Relaxed crystal structures

Na4Zn3S5 (C2), relaxed in r2SCAN:
{"group": "I2", "cell": {"a": 7.836, "b": 6.573, "c": 9.797, "beta": 98.97}, "sites": [["Zn", "2a", 0, 0, 0], ["Zn", "4c", 0.8918, 0.0423, 0.3029], ["Na", "4c", 0.4367, 0.019, 0.1433], ["Na", "4c", 0.2102, 0.5158, 0.0684], ["S", "4c", 0.1082, 0.1859, 0.1933], ["S", "4c", 0.7809, 0.818, 0.1209], ["S", "2b", 0, 0.8576, 0.5]]}
